Relaxed structures from a DFT study of these cases:
- a 2-atom Co cluster on bare TiC(100)
- a single Co adatom on bare TiC(100)
- a 3-atom Co cluster on bare TiC(100)
- a 4-atom Co cluster on bare TiC(100)
- a 5-atom Co cluster on bare TiC(100)
- a 6-atom Co cluster on bare TiC(100)

They can include metastable forms and reference structures, such as a clean host or a free molecule. Learned potentials proposed many of the starting structures, and made any amorphous part.

A slab (C52Co3Ti52, net moment 3.7 μB), relaxed in RPBE with the first 52 atoms held:
107
Lattice="11.0156 0 0 0 11.0156 0 0 0 25" pbc="T T F"
C 0 0 2
Ti 2.118 0.424 2
C 4.237 0.847 2
Ti 6.355 1.271 2
C 8.474 1.695 2
Ti 10.592 2.118 2
C 1.695 2.542 2
Ti 3.813 2.966 2
C 5.932 3.389 2
Ti 8.05 3.813 2
C 10.168 4.237 2
Ti 1.271 4.66 2
C 3.389 5.084 2
Ti 5.508 5.508 2
C 7.626 5.932 2
Ti 9.745 6.355 2
C 0.847 6.779 2
Ti 2.966 7.202 2
C 5.084 7.626 2
Ti 7.202 8.05 2
C 9.321 8.474 2
Ti 0.424 8.897 2
C 2.542 9.321 2
Ti 4.66 9.745 2
C 6.779 10.168 2
Ti 8.897 10.592 2
Ti 0 0 4.16
C 2.118 0.424 4.16
Ti 4.237 0.847 4.16
C 6.355 1.271 4.16
Ti 8.474 1.695 4.16
C 10.592 2.118 4.16
Ti 1.695 2.542 4.16
C 3.813 2.966 4.16
Ti 5.932 3.389 4.16
C 8.05 3.813 4.16
Ti 10.168 4.237 4.16
C 1.271 4.66 4.16
Ti 3.389 5.084 4.16
C 5.508 5.508 4.16
Ti 7.626 5.932 4.16
C 9.745 6.355 4.16
Ti 0.847 6.779 4.16
C 2.966 7.202 4.16
Ti 5.084 7.626 4.16
C 7.202 8.05 4.16
Ti 9.321 8.474 4.16
C 0.424 8.897 4.16
Ti 2.542 9.321 4.16
C 4.66 9.745 4.16
Ti 6.779 10.168 4.16
C 8.897 10.592 4.16
Ti 10.592 2.118 6.245
Ti 2.099 0.44 6.349
Ti 6.34 1.265 6.316
Ti 3.828 2.972 6.316
Ti 8.07 3.797 6.349
Ti 1.283 4.672 6.314
C 3.4 5.094 6.341
Ti 5.522 5.505 6.328
Ti 9.743 6.362 6.31
C 0.853 6.79 6.337
Ti 2.973 7.211 6.313
C 5.084 7.626 6.344
Ti 7.195 8.042 6.313
C 9.316 8.462 6.337
Ti 0.425 8.89 6.31
Ti 4.646 9.748 6.328
C 6.768 10.159 6.341
Ti 8.885 10.58 6.314
C 11.007 0.015 6.364
C 4.227 0.851 6.37
C 8.485 1.692 6.366
C 1.684 2.545 6.366
C 5.941 3.386 6.37
C 10.177 4.222 6.364
C 7.633 5.919 6.365
C 2.535 9.333 6.365
Ti 3.418 5.127 8.437
Ti 0.871 6.807 8.434
Ti 5.084 7.626 8.446
Ti 9.297 8.445 8.434
Ti 6.751 10.126 8.437
Ti 4.246 0.846 8.477
Ti 8.37 1.575 8.472
Ti 1.798 2.662 8.472
Ti 5.922 3.39 8.477
Ti 10.245 4.366 8.466
C 1.312 4.715 8.548
Ti 7.627 5.944 8.473
Ti 2.541 9.308 8.473
C 8.857 10.537 8.548
Ti 10.939 10.887 8.467
C 6.339 1.24 8.581
C 3.829 2.997 8.581
C 5.524 5.509 8.574
C 9.769 6.359 8.568
C 2.974 7.226 8.574
C 7.194 8.027 8.574
C 0.399 8.893 8.568
C 4.644 9.743 8.574
C 2.081 0.453 8.754
C 8.087 3.784 8.754
C 10.593 2.12 9.347
Co 0.958 1.2 10.192
Co 9.209 3.035 10.192
Co 10.586 2.11 11.72

A slab (C52Co4Ti52, net moment 7.7 μB), relaxed in r2SCAN+rVV10 with the first 52 atoms held:
108
Lattice="11.0156 0 0 0 11.0156 0 0 0 25" pbc="T T F"
C 0 0 2
Ti 2.118 0.424 2
C 4.237 0.847 2
Ti 6.355 1.271 2
C 8.474 1.695 2
Ti 10.592 2.118 2
C 1.695 2.542 2
Ti 3.813 2.966 2
C 5.932 3.389 2
Ti 8.05 3.813 2
C 10.168 4.237 2
Ti 1.271 4.66 2
C 3.389 5.084 2
Ti 5.508 5.508 2
C 7.626 5.932 2
Ti 9.745 6.355 2
C 0.847 6.779 2
Ti 2.966 7.202 2
C 5.084 7.626 2
Ti 7.202 8.05 2
C 9.321 8.474 2
Ti 0.424 8.897 2
C 2.542 9.321 2
Ti 4.66 9.745 2
C 6.779 10.168 2
Ti 8.897 10.592 2
Ti 0 0 4.16
C 2.118 0.424 4.16
Ti 4.237 0.847 4.16
C 6.355 1.271 4.16
Ti 8.474 1.695 4.16
C 10.592 2.118 4.16
Ti 1.695 2.542 4.16
C 3.813 2.966 4.16
Ti 5.932 3.389 4.16
C 8.05 3.813 4.16
Ti 10.168 4.237 4.16
C 1.271 4.66 4.16
Ti 3.389 5.084 4.16
C 5.508 5.508 4.16
Ti 7.626 5.932 4.16
C 9.745 6.355 4.16
Ti 0.847 6.779 4.16
C 2.966 7.202 4.16
Ti 5.084 7.626 4.16
C 7.202 8.05 4.16
Ti 9.321 8.474 4.16
C 0.424 8.897 4.16
Ti 2.542 9.321 4.16
C 4.66 9.745 4.16
Ti 6.779 10.168 4.16
C 8.897 10.592 4.16
C 11.011 0.003 6.335
Ti 2.115 0.432 6.296
C 4.24 0.85 6.335
Ti 6.359 1.277 6.289
C 8.471 1.698 6.316
Ti 10.586 2.122 6.289
C 1.694 2.542 6.327
Ti 3.816 2.968 6.288
C 5.934 3.392 6.316
Ti 8.05 3.814 6.286
C 10.166 4.234 6.316
Ti 1.268 4.658 6.288
C 3.391 5.083 6.326
Ti 5.513 5.504 6.289
C 7.629 5.93 6.317
Ti 9.74 6.35 6.289
C 0.846 6.774 6.336
Ti 2.968 7.192 6.294
C 5.088 7.625 6.336
Ti 7.204 8.048 6.289
C 9.322 8.473 6.328
Ti 0.415 8.896 6.298
C 2.543 9.32 6.306
Ti 4.67 9.747 6.293
C 6.78 10.169 6.326
Ti 8.895 10.595 6.289
Ti 2.552 9.316 8.347
Ti 10.952 0.044 8.414
Ti 4.284 0.909 8.411
Ti 8.464 1.71 8.391
Ti 1.683 2.58 8.395
Ti 5.948 3.4 8.392
Ti 10.154 4.226 8.392
Ti 3.405 5.046 8.397
Ti 7.637 5.917 8.393
Ti 0.806 6.713 8.41
Ti 5.147 7.585 8.412
Ti 9.285 8.46 8.397
Ti 6.817 10.182 8.397
C 2.106 0.479 8.546
C 6.36 1.289 8.502
C 10.57 2.127 8.501
C 3.821 2.975 8.506
C 8.046 3.815 8.5
C 1.257 4.648 8.504
C 5.52 5.502 8.505
C 9.736 6.34 8.505
C 2.974 7.147 8.549
C 7.211 8.041 8.506
C 0.366 8.885 8.547
C 8.883 10.607 8.505
C 4.713 9.758 8.554
Co 2.8 7.699 10.304
Co 0.946 9.066 10.292
Co 4.125 9.673 10.309
Co 2.135 10.911 10.293

A slab (C52Co4Ti52, net moment 7.7 μB), relaxed in r2SCAN+rVV10 with the first 52 atoms held:
108
Lattice="11.0156 0 0 0 11.0156 0 0 0 25" pbc="T T F"
C 0 0 2
Ti 2.118 0.424 2
C 4.237 0.847 2
Ti 6.355 1.271 2
C 8.474 1.695 2
Ti 10.592 2.118 2
C 1.695 2.542 2
Ti 3.813 2.966 2
C 5.932 3.389 2
Ti 8.05 3.813 2
C 10.168 4.237 2
Ti 1.271 4.66 2
C 3.389 5.084 2
Ti 5.508 5.508 2
C 7.626 5.932 2
Ti 9.745 6.355 2
C 0.847 6.779 2
Ti 2.966 7.202 2
C 5.084 7.626 2
Ti 7.202 8.05 2
C 9.321 8.474 2
Ti 0.424 8.897 2
C 2.542 9.321 2
Ti 4.66 9.745 2
C 6.779 10.168 2
Ti 8.897 10.592 2
Ti 0 0 4.16
C 2.118 0.424 4.16
Ti 4.237 0.847 4.16
C 6.355 1.271 4.16
Ti 8.474 1.695 4.16
C 10.592 2.118 4.16
Ti 1.695 2.542 4.16
C 3.813 2.966 4.16
Ti 5.932 3.389 4.16
C 8.05 3.813 4.16
Ti 10.168 4.237 4.16
C 1.271 4.66 4.16
Ti 3.389 5.084 4.16
C 5.508 5.508 4.16
Ti 7.626 5.932 4.16
C 9.745 6.355 4.16
Ti 0.847 6.779 4.16
C 2.966 7.202 4.16
Ti 5.084 7.626 4.16
C 7.202 8.05 4.16
Ti 9.321 8.474 4.16
C 0.424 8.897 4.16
Ti 2.542 9.321 4.16
C 4.66 9.745 4.16
Ti 6.779 10.168 4.16
C 8.897 10.592 4.16
C 0.003 0.003 6.317
Ti 2.121 0.425 6.287
C 4.235 0.846 6.315
Ti 6.353 1.273 6.292
C 8.473 1.695 6.33
Ti 10.597 2.114 6.291
C 1.699 2.54 6.316
Ti 3.81 2.96 6.286
C 5.932 3.384 6.328
Ti 8.05 3.806 6.295
C 10.168 4.236 6.337
Ti 1.279 4.66 6.29
C 3.386 5.083 6.316
Ti 5.497 5.505 6.289
C 7.621 5.931 6.331
Ti 9.746 6.356 6.304
C 0.849 6.78 6.328
Ti 2.965 7.205 6.286
C 5.081 7.63 6.328
Ti 7.199 8.056 6.294
C 9.32 8.475 6.339
Ti 0.431 8.902 6.29
C 2.541 9.322 6.317
Ti 4.658 9.746 6.292
C 6.778 10.166 6.329
Ti 8.899 10.594 6.291
Ti 0.018 0.011 8.391
Ti 4.227 0.841 8.391
Ti 8.479 1.659 8.401
Ti 1.71 2.532 8.393
Ti 5.883 3.362 8.401
Ti 10.237 4.193 8.406
Ti 3.385 5.076 8.388
Ti 7.534 5.913 8.393
Ti 0.894 6.789 8.402
Ti 5.03 7.634 8.401
Ti 9.366 8.538 8.411
Ti 2.54 9.334 8.392
Ti 6.758 10.202 8.399
C 2.124 0.425 8.499
C 6.348 1.259 8.505
C 10.609 2.114 8.501
C 3.814 2.96 8.501
C 1.288 4.648 8.5
C 5.478 5.5 8.488
C 9.816 6.368 8.521
C 2.966 7.206 8.502
C 0.437 8.918 8.501
C 4.649 9.753 8.502
C 8.909 10.604 8.502
C 8.029 3.774 8.552
C 7.168 8.078 8.556
Co 8.226 4.265 10.316
Co 9.391 6.283 10.273
Co 7.557 7.69 10.318
Co 7.881 5.978 11.957

A slab (C52Co4Ti52, net moment 6.3 μB), relaxed in r2SCAN+rVV10 with the first 52 atoms held:
108
Lattice="11.0156 0 0 0 11.0156 0 0 0 25" pbc="T T F"
C 0 0 2
Ti 2.118 0.424 2
C 4.237 0.847 2
Ti 6.355 1.271 2
C 8.474 1.695 2
Ti 10.592 2.118 2
C 1.695 2.542 2
Ti 3.813 2.966 2
C 5.932 3.389 2
Ti 8.05 3.813 2
C 10.168 4.237 2
Ti 1.271 4.66 2
C 3.389 5.084 2
Ti 5.508 5.508 2
C 7.626 5.932 2
Ti 9.745 6.355 2
C 0.847 6.779 2
Ti 2.966 7.202 2
C 5.084 7.626 2
Ti 7.202 8.05 2
C 9.321 8.474 2
Ti 0.424 8.897 2
C 2.542 9.321 2
Ti 4.66 9.745 2
C 6.779 10.168 2
Ti 8.897 10.592 2
Ti 0 0 4.16
C 2.118 0.424 4.16
Ti 4.237 0.847 4.16
C 6.355 1.271 4.16
Ti 8.474 1.695 4.16
C 10.592 2.118 4.16
Ti 1.695 2.542 4.16
C 3.813 2.966 4.16
Ti 5.932 3.389 4.16
C 8.05 3.813 4.16
Ti 10.168 4.237 4.16
C 1.271 4.66 4.16
Ti 3.389 5.084 4.16
C 5.508 5.508 4.16
Ti 7.626 5.932 4.16
C 9.745 6.355 4.16
Ti 0.847 6.779 4.16
C 2.966 7.202 4.16
Ti 5.084 7.626 4.16
C 7.202 8.05 4.16
Ti 9.321 8.474 4.16
C 0.424 8.897 4.16
Ti 2.542 9.321 4.16
C 4.66 9.745 4.16
Ti 6.779 10.168 4.16
C 8.897 10.592 4.16
Ti 9.745 6.355 6.191
Ti 2.122 0.415 6.293
C 4.237 0.847 6.316
Ti 6.352 1.28 6.293
C 8.471 1.699 6.329
Ti 10.599 2.099 6.275
C 1.696 2.544 6.331
Ti 3.804 2.962 6.293
C 5.933 3.388 6.33
Ti 8.056 3.825 6.307
C 10.165 4.247 6.326
Ti 1.259 4.667 6.307
C 3.385 5.081 6.329
Ti 5.488 5.501 6.275
C 7.637 5.935 6.326
C 0.837 6.775 6.326
Ti 2.985 7.209 6.275
C 5.088 7.629 6.329
Ti 7.215 8.044 6.307
C 9.324 8.463 6.326
Ti 0.417 8.885 6.307
C 2.541 9.322 6.33
Ti 4.669 9.748 6.293
C 6.777 10.167 6.33
Ti 8.89 10.612 6.275
C 0.003 11.011 6.329
Ti 0.02 0.028 8.404
Ti 4.237 0.847 8.39
Ti 8.454 1.666 8.403
Ti 1.727 2.502 8.405
Ti 5.892 3.357 8.405
Ti 10.205 4.034 8.408
Ti 3.418 5.064 8.403
Ti 7.424 5.895 8.408
Ti 1.05 6.815 8.407
Ti 5.056 7.646 8.404
Ti 9.284 8.676 8.407
Ti 2.582 9.353 8.405
Ti 6.746 10.208 8.405
C 2.123 0.423 8.506
C 6.35 1.272 8.506
C 10.6 2.083 8.502
C 3.812 2.961 8.506
C 5.472 5.499 8.501
C 3.001 7.211 8.502
C 4.661 9.75 8.506
C 8.889 10.627 8.501
C 8.065 3.838 8.651
C 1.246 4.676 8.651
C 7.227 8.035 8.651
C 0.408 8.872 8.651
Co 8.742 4.858 10.215
Co 0.227 5.353 10.214
Co 8.247 7.357 10.214
Co 10.747 7.853 10.214
C 9.745 6.355 10.659

A slab (C52Co4Ti52, net moment 6.9 μB), relaxed in RPBE with the first 52 atoms held:
108
Lattice="11.0156 0 0 0 11.0156 0 0 0 25" pbc="T T F"
C 0 0 2
Ti 2.118 0.424 2
C 4.237 0.847 2
Ti 6.355 1.271 2
C 8.474 1.695 2
Ti 10.592 2.118 2
C 1.695 2.542 2
Ti 3.813 2.966 2
C 5.932 3.389 2
Ti 8.05 3.813 2
C 10.168 4.237 2
Ti 1.271 4.66 2
C 3.389 5.084 2
Ti 5.508 5.508 2
C 7.626 5.932 2
Ti 9.745 6.355 2
C 0.847 6.779 2
Ti 2.966 7.202 2
C 5.084 7.626 2
Ti 7.202 8.05 2
C 9.321 8.474 2
Ti 0.424 8.897 2
C 2.542 9.321 2
Ti 4.66 9.745 2
C 6.779 10.168 2
Ti 8.897 10.592 2
Ti 0 0 4.16
C 2.118 0.424 4.16
Ti 4.237 0.847 4.16
C 6.355 1.271 4.16
Ti 8.474 1.695 4.16
C 10.592 2.118 4.16
Ti 1.695 2.542 4.16
C 3.813 2.966 4.16
Ti 5.932 3.389 4.16
C 8.05 3.813 4.16
Ti 10.168 4.237 4.16
C 1.271 4.66 4.16
Ti 3.389 5.084 4.16
C 5.508 5.508 4.16
Ti 7.626 5.932 4.16
C 9.745 6.355 4.16
Ti 0.847 6.779 4.16
C 2.966 7.202 4.16
Ti 5.084 7.626 4.16
C 7.202 8.05 4.16
Ti 9.321 8.474 4.16
C 0.424 8.897 4.16
Ti 2.542 9.321 4.16
C 4.66 9.745 4.16
Ti 6.779 10.168 4.16
C 8.897 10.592 4.16
Ti 2.117 0.428 6.327
Ti 6.359 1.275 6.315
C 8.472 1.697 6.343
Ti 10.588 2.122 6.315
Ti 3.815 2.967 6.313
C 5.934 3.391 6.343
Ti 8.05 3.813 6.311
C 10.166 4.235 6.343
Ti 1.269 4.659 6.313
Ti 5.512 5.504 6.314
C 7.628 5.929 6.343
Ti 9.741 6.351 6.315
Ti 2.967 7.197 6.327
Ti 7.203 8.048 6.313
Ti 0.419 8.896 6.326
C 2.542 9.321 6.329
Ti 4.665 9.746 6.327
Ti 8.896 10.594 6.313
C 11.012 0.002 6.363
C 4.239 0.851 6.364
C 1.694 2.542 6.354
C 3.391 5.084 6.354
C 0.846 6.775 6.363
C 5.088 7.624 6.364
C 9.321 8.473 6.354
C 6.779 10.169 6.354
Ti 8.465 1.711 8.442
Ti 1.68 2.582 8.448
Ti 5.948 3.398 8.442
Ti 10.152 4.228 8.442
Ti 3.404 5.044 8.448
Ti 7.635 5.915 8.442
Ti 9.281 8.459 8.448
Ti 2.542 9.321 8.415
Ti 6.819 10.183 8.448
Ti 10.953 0.044 8.466
Ti 4.28 0.91 8.466
Ti 0.804 6.716 8.466
Ti 5.147 7.582 8.466
C 2.108 0.474 8.633
C 6.362 1.286 8.572
C 10.577 2.125 8.573
C 3.823 2.976 8.575
C 8.05 3.813 8.57
C 1.261 4.65 8.575
C 5.523 5.501 8.572
C 9.737 6.34 8.572
C 2.976 7.152 8.634
C 7.213 8.04 8.575
C 0.373 8.887 8.633
C 4.711 9.755 8.634
C 8.886 10.602 8.576
Co 2.857 7.736 10.39
Co 0.957 9.004 10.389
Co 4.124 9.638 10.39
Co 2.223 10.906 10.39

A slab (C52Co4Ti52, net moment 6.8 μB), relaxed in RPBE with the first 52 atoms held:
108
Lattice="11.0156 0 0 0 11.0156 0 0 0 25" pbc="T T F"
C 0 0 2
Ti 2.118 0.424 2
C 4.237 0.847 2
Ti 6.355 1.271 2
C 8.474 1.695 2
Ti 10.592 2.118 2
C 1.695 2.542 2
Ti 3.813 2.966 2
C 5.932 3.389 2
Ti 8.05 3.813 2
C 10.168 4.237 2
Ti 1.271 4.66 2
C 3.389 5.084 2
Ti 5.508 5.508 2
C 7.626 5.932 2
Ti 9.745 6.355 2
C 0.847 6.779 2
Ti 2.966 7.202 2
C 5.084 7.626 2
Ti 7.202 8.05 2
C 9.321 8.474 2
Ti 0.424 8.897 2
C 2.542 9.321 2
Ti 4.66 9.745 2
C 6.779 10.168 2
Ti 8.897 10.592 2
Ti 0 0 4.16
C 2.118 0.424 4.16
Ti 4.237 0.847 4.16
C 6.355 1.271 4.16
Ti 8.474 1.695 4.16
C 10.592 2.118 4.16
Ti 1.695 2.542 4.16
C 3.813 2.966 4.16
Ti 5.932 3.389 4.16
C 8.05 3.813 4.16
Ti 10.168 4.237 4.16
C 1.271 4.66 4.16
Ti 3.389 5.084 4.16
C 5.508 5.508 4.16
Ti 7.626 5.932 4.16
C 9.745 6.355 4.16
Ti 0.847 6.779 4.16
C 2.966 7.202 4.16
Ti 5.084 7.626 4.16
C 7.202 8.05 4.16
Ti 9.321 8.474 4.16
C 0.424 8.897 4.16
Ti 2.542 9.321 4.16
C 4.66 9.745 4.16
Ti 6.779 10.168 4.16
C 8.897 10.592 4.16
C 0.003 0.002 6.344
Ti 2.121 0.424 6.313
C 4.236 0.847 6.342
Ti 6.354 1.273 6.317
Ti 10.595 2.116 6.317
C 1.698 2.541 6.343
Ti 3.809 2.962 6.311
Ti 8.05 3.812 6.33
Ti 1.276 4.659 6.316
C 3.386 5.082 6.341
Ti 5.502 5.506 6.318
Ti 9.741 6.354 6.345
Ti 2.965 7.204 6.31
Ti 7.202 8.051 6.33
Ti 0.428 8.901 6.316
C 2.541 9.323 6.342
Ti 4.659 9.746 6.318
Ti 8.899 10.592 6.317
C 8.473 1.695 6.357
C 5.932 3.384 6.356
C 10.168 4.235 6.364
C 7.622 5.931 6.354
C 0.85 6.78 6.354
C 5.082 7.629 6.355
C 9.32 8.477 6.366
C 6.778 10.167 6.357
Ti 0.018 0.011 8.443
Ti 4.227 0.842 8.443
Ti 1.709 2.532 8.443
Ti 3.385 5.076 8.439
Ti 0.899 6.79 8.446
Ti 2.542 9.334 8.443
Ti 8.481 1.66 8.455
Ti 5.881 3.364 8.454
Ti 10.233 4.195 8.47
Ti 7.545 5.916 8.471
Ti 5.03 7.632 8.453
Ti 9.367 8.535 8.472
Ti 6.76 10.203 8.454
C 2.124 0.425 8.569
C 6.348 1.26 8.576
C 10.611 2.113 8.568
C 3.813 2.959 8.568
C 8.034 3.768 8.632
C 1.285 4.65 8.571
C 5.471 5.499 8.554
C 9.808 6.368 8.593
C 2.966 7.207 8.568
C 7.17 8.085 8.632
C 0.437 8.914 8.571
C 4.649 9.752 8.573
C 8.91 10.605 8.571
Co 8.16 4.322 10.404
Co 9.395 6.285 10.373
Co 7.503 7.626 10.404
Co 7.679 5.943 11.935

A slab (C52Co5Ti52, net moment 8.1 μB), relaxed in r2SCAN+rVV10 with the first 52 atoms held:
109
Lattice="11.0156 0 0 0 11.0156 0 0 0 25" pbc="T T F"
C 0 0 2
Ti 2.118 0.424 2
C 4.237 0.847 2
Ti 6.355 1.271 2
C 8.474 1.695 2
Ti 10.592 2.118 2
C 1.695 2.542 2
Ti 3.813 2.966 2
C 5.932 3.389 2
Ti 8.05 3.813 2
C 10.168 4.237 2
Ti 1.271 4.66 2
C 3.389 5.084 2
Ti 5.508 5.508 2
C 7.626 5.932 2
Ti 9.745 6.355 2
C 0.847 6.779 2
Ti 2.966 7.202 2
C 5.084 7.626 2
Ti 7.202 8.05 2
C 9.321 8.474 2
Ti 0.424 8.897 2
C 2.542 9.321 2
Ti 4.66 9.745 2
C 6.779 10.168 2
Ti 8.897 10.592 2
Ti 0 0 4.16
C 2.118 0.424 4.16
Ti 4.237 0.847 4.16
C 6.355 1.271 4.16
Ti 8.474 1.695 4.16
C 10.592 2.118 4.16
Ti 1.695 2.542 4.16
C 3.813 2.966 4.16
Ti 5.932 3.389 4.16
C 8.05 3.813 4.16
Ti 10.168 4.237 4.16
C 1.271 4.66 4.16
Ti 3.389 5.084 4.16
C 5.508 5.508 4.16
Ti 7.626 5.932 4.16
C 9.745 6.355 4.16
Ti 0.847 6.779 4.16
C 2.966 7.202 4.16
Ti 5.084 7.626 4.16
C 7.202 8.05 4.16
Ti 9.321 8.474 4.16
C 0.424 8.897 4.16
Ti 2.542 9.321 4.16
C 4.66 9.745 4.16
Ti 6.779 10.168 4.16
C 8.897 10.592 4.16
Ti 2.119 0.421 6.286
C 4.235 0.846 6.326
Ti 6.348 1.269 6.298
C 8.474 1.695 6.303
Ti 10.599 2.12 6.298
C 1.697 2.543 6.326
Ti 3.812 2.968 6.286
C 5.929 3.391 6.337
Ti 8.048 3.82 6.298
C 10.17 4.239 6.337
Ti 1.275 4.665 6.288
C 3.387 5.087 6.316
Ti 5.503 5.511 6.288
C 7.625 5.934 6.326
Ti 9.747 6.356 6.286
C 0.85 6.781 6.316
Ti 2.966 7.202 6.283
C 5.082 7.624 6.316
Ti 7.2 8.049 6.286
C 9.322 8.471 6.326
Ti 0.429 8.893 6.288
C 2.544 9.318 6.316
Ti 4.657 9.74 6.288
C 6.777 10.166 6.337
Ti 8.899 10.585 6.298
C 0.003 11.013 6.337
Ti 8.474 1.695 8.349
Ti 4.195 0.832 8.395
Ti 1.737 2.557 8.395
Ti 5.869 3.433 8.417
Ti 10.213 4.3 8.417
Ti 3.38 5.1 8.392
Ti 7.612 5.973 8.395
Ti 0.863 6.788 8.392
Ti 5.069 7.617 8.392
Ti 9.336 8.431 8.395
Ti 2.552 9.306 8.392
Ti 6.735 10.105 8.417
Ti 0.063 10.971 8.417
C 2.128 0.413 8.501
C 6.294 1.259 8.545
C 10.653 2.13 8.545
C 3.803 2.976 8.501
C 8.038 3.874 8.545
C 1.279 4.676 8.498
C 5.492 5.516 8.498
C 9.755 6.365 8.501
C 2.966 7.202 8.498
C 7.192 8.04 8.501
C 0.439 8.889 8.498
C 4.652 9.729 8.498
C 8.909 10.531 8.545
Co 8.788 0.116 10.287
Co 6.895 1.38 10.287
Co 10.052 2.009 10.287
Co 8.159 3.274 10.287
Co 8.474 1.695 11.979

A slab (C52Co5Ti52, net moment 10.5 μB), relaxed in r2SCAN+rVV10 with the first 52 atoms held:
109
Lattice="11.0156 0 0 0 11.0156 0 0 0 25" pbc="T T F"
C 0 0 2
Ti 2.118 0.424 2
C 4.237 0.847 2
Ti 6.355 1.271 2
C 8.474 1.695 2
Ti 10.592 2.118 2
C 1.695 2.542 2
Ti 3.813 2.966 2
C 5.932 3.389 2
Ti 8.05 3.813 2
C 10.168 4.237 2
Ti 1.271 4.66 2
C 3.389 5.084 2
Ti 5.508 5.508 2
C 7.626 5.932 2
Ti 9.745 6.355 2
C 0.847 6.779 2
Ti 2.966 7.202 2
C 5.084 7.626 2
Ti 7.202 8.05 2
C 9.321 8.474 2
Ti 0.424 8.897 2
C 2.542 9.321 2
Ti 4.66 9.745 2
C 6.779 10.168 2
Ti 8.897 10.592 2
Ti 0 0 4.16
C 2.118 0.424 4.16
Ti 4.237 0.847 4.16
C 6.355 1.271 4.16
Ti 8.474 1.695 4.16
C 10.592 2.118 4.16
Ti 1.695 2.542 4.16
C 3.813 2.966 4.16
Ti 5.932 3.389 4.16
C 8.05 3.813 4.16
Ti 10.168 4.237 4.16
C 1.271 4.66 4.16
Ti 3.389 5.084 4.16
C 5.508 5.508 4.16
Ti 7.626 5.932 4.16
C 9.745 6.355 4.16
Ti 0.847 6.779 4.16
C 2.966 7.202 4.16
Ti 5.084 7.626 4.16
C 7.202 8.05 4.16
Ti 9.321 8.474 4.16
C 0.424 8.897 4.16
Ti 2.542 9.321 4.16
C 4.66 9.745 4.16
Ti 6.779 10.168 4.16
C 8.897 10.592 4.16
C 11.004 0.003 6.315
Ti 2.115 0.435 6.301
C 4.25 0.853 6.323
Ti 6.356 1.275 6.287
C 8.477 1.698 6.329
Ti 10.588 2.118 6.288
C 1.689 2.547 6.331
Ti 3.822 2.973 6.282
C 5.933 3.393 6.317
Ti 8.053 3.812 6.292
C 10.167 4.229 6.331
Ti 1.268 4.658 6.296
C 3.392 5.085 6.327
Ti 5.512 5.508 6.29
C 7.627 5.93 6.318
Ti 9.739 6.352 6.29
C 0.845 6.778 6.338
Ti 2.967 7.196 6.292
C 5.086 7.627 6.339
Ti 7.2 8.047 6.29
C 9.32 8.468 6.328
Ti 0.414 8.888 6.291
C 2.546 9.314 6.299
Ti 4.67 9.746 6.288
C 6.774 10.168 6.326
Ti 8.893 10.592 6.288
Ti 2.552 9.328 8.336
C 2.157 0.46 8.43
Ti 4.286 0.899 8.399
Ti 8.442 1.701 8.403
Ti 1.727 2.59 8.41
Ti 5.946 3.404 8.393
Ti 10.15 4.251 8.407
Ti 3.408 5.058 8.396
Ti 7.628 5.921 8.393
Ti 0.807 6.731 8.417
Ti 5.134 7.596 8.418
Ti 9.278 8.455 8.399
Ti 6.805 10.177 8.398
Ti 10.948 10.992 8.394
C 6.369 1.289 8.501
C 3.823 2.978 8.508
C 8.041 3.818 8.502
C 1.265 4.66 8.503
C 5.519 5.507 8.505
C 9.736 6.339 8.511
C 7.204 8.04 8.507
C 8.867 10.586 8.49
C 10.57 2.13 8.628
C 2.973 7.153 8.554
C 0.374 8.889 8.563
C 4.697 9.762 8.59
Co 1.998 0.181 10.233
Co 2.748 7.724 10.304
Co 0.92 9.285 10.338
Co 3.954 9.802 10.339
Co 0.023 1.477 10.361
